Computed properties of Fr2AgBiBr3Cl3 (Fmm2)

This crystal was modelled from Fr2AgBiCl6 (Fm-3m; itself a constructed crystal) by replacing 50% of the Cl by Br in an ordered pattern.

Structure relaxed by r2SCAN in our DFT code. Also run on that structure: the hybrid HSE06 (VASP). Relaxed separately: PBEsol (our DFT code).

Computing times, on virtual CPUs of a shared AMD EPYC server
Method | k-points | One run
r2SCAN (our DFT code) | 4×4×4 | 1.8 min on 1 CPU
PBEsol (our DFT code) | 4×4×4 | 58 s on 1 CPU
r2SCAN+D3(BJ)-ATM (our DFT code) | 4×4×4 | 62 s on 1 CPU
HSE06 (VASP) | 2×2×2 | not given
PBE0-1/3 (our DFT code) | 2×2×2 | 1.7 min on 1 CPU
One run is the wall time to compute the 10-atom cell from scratch, at fixed geometry with those k-points, plus any analysis of its bands, orbitals and charges, which differs between methods.

Spin-orbit coupling is left out of the properties listed below, though the crystal holds Bi. The formation energy's elemental references include the Br2 molecule.

The crystal is orthorhombic (Fmm2). Its primitive cell in fractional coordinates:
a, b, c = 7.945, 7.796, 7.869 Å; α, β, γ = 60.95°, 59.07°, 59.98°
Cl 0.748 0.2498 0.252
Cl 0.2498 0.748 0.7502
Cl 0.2512 0.2512 0.7488
Br 0.2465 0.7515 0.2485
Br 0.7515 0.2465 0.7535
Br 0.7519 0.7519 0.2481
Ag 0.0075 0.0075 0.9925
Bi 0.4959 0.4959 0.5041
Fr 0.2488 0.2488 0.2512
Fr 0.7488 0.7488 0.7512

At 0 K, r2SCAN finds a vibration that is very soft or unstable.

Property | Method and value
Band gap (eV) | r2SCAN gives 1.89, HSE06 gives 2.45, PBEsol gives 1.30
Formation energy (eV/atom) | r2SCAN gives −1.483, PBEsol gives −1.300
Volume per atom (Å³) | r2SCAN gives 34.45, PBEsol gives 32.98
Harmonic-mean electron mass (m_e) | r2SCAN gives 0.337, PBEsol gives 0.319

In r2SCAN the gap is indirect; the valence edge is mainly Br p and Ag d; the conduction edge is mainly Bi p and Ag s. PBE0-1/3 typically makes a semiconductor's gap 1.1 eV too wide. The hybrid PBE0-1/3 in our DFT code disagrees on the band gap, giving 3.67 eV.